Relaxed structures: I41/amd BaCu2O2(100) on P63/mmc LiNbO2(0001)

1 cell of BaCu2O2(100) on 8 of LiNbO2(0001), with [010] along [11-20]; the film is strained by +1.8% and +0.1% in the plane and −0.4% along its normal. The learned potential PET-MAD placed the film on the substrate, for up to three pairs of terminations. DFT then relaxed up to 6 Å on each side of the interface, with the rest of the substrate held and the rest of the film rigid, and the same atoms of each slab alone.

The interface (14 Ba, 28 Cu, 32 Li, 32 Nb and 92 O atoms), relaxed in r2SCAN+rVV10:
198
Lattice="-5.7923 0 0 0 -10.0325 0 0 0 53.76" pbc="T T F"
Li -5.748 -10.01 7.165
Li -1.404 -7.502 7.165
Li -2.852 -4.994 7.165
Li -4.3 -2.486 7.165
O -1.418 -9.181 7.999
O -2.866 -6.673 7.999
O -4.314 -4.165 7.999
O -5.763 -1.656 7.999
O -4.363 -9.209 8.072
O -0.019 -6.701 8.072
O -1.467 -4.193 8.072
O -2.915 -1.685 8.072
Nb -2.906 -8.367 9.323
Nb -4.354 -5.859 9.323
Nb -0.01 -3.351 9.323
Nb -1.458 -0.843 9.323
Nb -5.779 -8.356 9.385
Nb -1.435 -5.847 9.385
Nb -2.883 -3.339 9.385
Nb -4.331 -0.831 9.385
O -4.328 -9.188 10.697
O -1.46 -9.203 10.662
O -5.776 -6.68 10.697
O -2.908 -6.695 10.662
O -4.356 -4.187 10.662
O -1.431 -4.172 10.697
O -2.88 -1.664 10.697
O -0.012 -1.679 10.662
Li -2.884 -10.027 11.929
Li -4.332 -7.519 11.929
Li -1.448 -7.53 11.936
Li -5.78 -5.011 11.929
Li -2.896 -5.022 11.936
Li -4.344 -2.514 11.936
Li -1.435 -2.503 11.929
Li 0 -0.006 11.936
O -2.896 -8.361 13.2
O 0 -8.361 13.2
O -4.344 -5.852 13.2
O -1.448 -5.852 13.2
O -2.896 -3.344 13.2
O 0 -3.344 13.2
O -4.344 -0.836 13.2
O -1.448 -0.836 13.2
Nb -4.344 -9.197 14.523
Nb -1.448 -9.197 14.523
Nb -2.896 -6.688 14.523
Nb 0 -6.688 14.523
Nb -4.344 -4.18 14.523
Nb -1.448 -4.18 14.523
Nb -2.896 -1.672 14.523
Nb 0 -1.672 14.523
O -2.896 -8.361 15.847
O 0 -8.361 15.847
O -4.344 -5.852 15.847
O -1.448 -5.852 15.847
O -2.896 -3.344 15.847
O 0 -3.344 15.847
O -4.344 -0.836 15.847
O -1.448 -0.836 15.847
Li -4.344 -7.524 17.115
Li -1.448 -7.524 17.115
Li -2.896 -5.016 17.115
Li 0 -5.016 17.115
Li -4.344 -2.508 17.115
Li -1.448 -2.508 17.115
Li -2.896 0 17.115
Li 0 0 17.115
O -4.344 -9.197 18.383
O -1.448 -9.197 18.383
O -2.896 -6.688 18.383
O 0 -6.688 18.383
O -4.344 -4.18 18.383
O -1.448 -4.18 18.383
O -2.896 -1.672 18.383
O 0 -1.672 18.383
Nb -2.896 -8.361 19.707
Nb 0 -8.361 19.707
Nb -4.344 -5.852 19.707
Nb -1.448 -5.852 19.707
Nb -2.896 -3.344 19.707
Nb 0 -3.344 19.707
Nb -4.344 -0.836 19.707
Nb -1.448 -0.836 19.707
O -4.344 -9.197 21.03
O -1.448 -9.197 21.03
O -2.896 -6.688 21.03
O 0 -6.688 21.03
O -4.344 -4.18 21.03
O -1.448 -4.18 21.03
O -2.896 -1.672 21.03
O 0 -1.672 21.03
Li -4.345 -7.51 22.304
Li -1.449 -7.526 22.326
Li -2.89 -5.029 22.304
Li -0.008 -5.029 22.304
Li -4.345 -2.507 22.29
Li -1.449 -2.516 22.297
Li -2.885 -0.003 22.297
Li -0.014 -0.003 22.297
O -4.346 -0.85 23.543
O -2.88 -8.354 23.585
O -0.02 -8.354 23.585
O -4.346 -5.881 23.581
O -1.45 -5.871 23.602
O -2.89 -3.349 23.552
O -0.011 -3.349 23.552
O -1.45 -0.833 23.576
Nb -4.346 -9.203 24.84
Nb -1.45 -9.209 24.934
Nb -5.785 -6.7 24.937
Nb -2.908 -6.7 24.938
Nb -4.346 -4.186 24.856
Nb -1.45 -4.18 24.891
Nb -5.79 -1.677 24.884
Nb -2.902 -1.677 24.884
O -5.754 -8.413 26.242
O -2.939 -8.414 26.242
O -4.346 -5.827 26.218
O -1.45 -5.807 26.19
O -5.769 -3.347 26.207
O -2.925 -3.347 26.207
O -1.45 -0.882 26.224
O -4.346 -0.821 26.175
Li -4.347 -9.266 27.246
Li -1.451 -2.579 27.222
Li -4.353 -4.324 27.378
Cu -1.453 -6.177 27.945
Li -4.339 -1.465 27.929
Ba -1.452 -9.623 28.63
O -4.345 -9.816 28.923
O -1.457 -2.243 29.136
Ba -4.349 -7.042 29.176
O -4.352 -4.451 29.29
Cu -2.859 -3.403 29.269
Cu -0.052 -3.4 29.27
O -1.455 -7.128 29.463
Cu -4.352 -0.683 30.5
Cu -1.458 -5.817 30.727
Cu -2.912 -8.267 31.927
Cu -0.008 -8.266 31.926
O -4.356 -7.128 31.886
Ba -1.46 -1.887 31.947
O -4.357 -1.815 31.932
O -1.46 -9.365 31.999
O -1.461 -4.53 32.018
Ba -4.356 -4.459 32.06
Cu -1.461 -5.686 33.43
Cu -4.357 -0.68 33.36
O -4.357 -9.591 34.797
Ba -1.461 -9.492 34.797
Ba -4.357 -6.986 34.797
O -1.461 -6.888 34.797
O -4.357 -4.351 34.797
Cu -2.908 -3.224 34.797
Cu -0.011 -3.22 34.797
O -1.461 -2.095 34.797
Cu -1.461 -5.731 36.215
Cu -4.357 -0.715 36.215
O -1.461 -9.367 37.632
Cu -2.907 -8.237 37.632
Cu -0.012 -8.241 37.632
O -4.357 -7.111 37.632
O -1.461 -4.574 37.632
Ba -4.357 -4.476 37.632
Ba -1.461 -1.97 37.632
O -4.357 -1.872 37.632
Cu -1.461 -5.731 39.05
Cu -4.357 -0.715 39.049
O -4.357 -9.591 40.467
Ba -1.461 -9.492 40.467
Ba -4.357 -6.986 40.467
O -1.461 -6.888 40.467
O -4.357 -4.351 40.467
Cu -2.908 -3.224 40.467
Cu -0.011 -3.22 40.467
O -1.461 -2.095 40.467
Cu -1.461 -5.731 41.884
Cu -4.357 -0.715 41.884
O -1.464 -4.618 43.297
Ba -4.356 -4.407 43.316
Ba -1.462 -1.946 43.327
O -1.463 -9.326 43.367
Cu -2.906 -8.177 43.374
Cu -0.024 -8.174 43.374
O -4.358 -7.045 43.364
O -4.354 -1.759 43.374
Cu -1.462 -6.065 44.478
Cu -4.36 -0.464 44.691
O -4.375 -9.309 46.039
O -4.361 -4.202 46.007
O -1.465 -2.024 46.048
Ba -1.455 -9.513 46.181
O -1.463 -6.852 46.201
Ba -4.357 -6.846 46.204
Cu -2.911 -3.121 46.186
Cu -0.019 -3.122 46.189
Cu -1.459 -5.005 46.604

The strained slab of I41/amd BaCu2O2(100) alone (14 Ba, 28 Cu and 28 O atoms), relaxed in r2SCAN+rVV10:
70
Lattice="-5.7923 0 0 0 -10.0325 0 0 0 32" pbc="T T F"
Cu -1.455 -5.023 7.086
O -1.451 -6.858 7.435
Ba -4.362 -6.842 7.448
Cu -2.882 -3.129 7.422
Cu -0.009 -3.135 7.42
Ba -1.502 -9.511 7.463
O -1.442 -2.042 7.531
O -4.211 -9.306 7.556
O -4.339 -4.19 7.576
Cu -4.328 -0.483 8.886
Cu -1.46 -6.099 9.189
O -1.464 -9.332 10.249
Cu -2.906 -8.184 10.236
Cu -0.025 -8.187 10.236
O -4.364 -7.057 10.249
O -4.394 -1.763 10.212
O -1.463 -4.619 10.343
Ba -4.355 -4.413 10.323
Ba -1.459 -1.967 10.306
Cu -4.371 -0.681 11.678
Cu -1.465 -5.719 11.776
O -4.362 -9.616 13.136
Ba -1.466 -9.517 13.136
Ba -4.362 -7.011 13.136
O -1.466 -6.913 13.136
O -4.362 -4.376 13.136
Cu -2.914 -3.249 13.136
Cu -0.016 -3.245 13.136
O -1.466 -2.12 13.136
Cu -1.466 -5.756 14.553
Cu -4.362 -0.74 14.553
O -1.466 -9.392 15.971
Cu -2.912 -8.262 15.971
Cu -0.018 -8.266 15.971
O -4.362 -7.136 15.971
O -1.466 -4.599 15.971
Ba -4.362 -4.501 15.971
Ba -1.466 -1.995 15.971
O -4.362 -1.897 15.971
Cu -1.466 -5.756 17.388
Cu -4.362 -0.74 17.388
O -4.362 -9.616 18.805
Ba -1.466 -9.517 18.806
Ba -4.362 -7.011 18.805
O -1.466 -6.913 18.805
O -4.362 -4.376 18.805
Cu -2.914 -3.249 18.805
Cu -0.016 -3.245 18.805
O -1.466 -2.12 18.805
Cu -1.466 -5.756 20.223
Cu -4.362 -0.74 20.223
O -1.47 -4.643 21.635
O -1.469 -9.351 21.706
Cu -2.911 -8.202 21.713
Cu -0.029 -8.199 21.713
O -4.364 -7.07 21.702
Ba -4.362 -4.432 21.655
Ba -1.468 -1.971 21.666
O -4.36 -1.784 21.712
Cu -1.467 -6.09 22.817
Cu -4.365 -0.489 23.029
O -4.366 -4.227 24.345
O -4.38 -9.334 24.378
O -1.47 -2.049 24.387
Ba -1.46 -9.538 24.52
Ba -4.362 -6.871 24.542
O -1.469 -6.877 24.54
Cu -2.917 -3.146 24.525
Cu -0.024 -3.147 24.528
Cu -1.465 -5.03 24.942
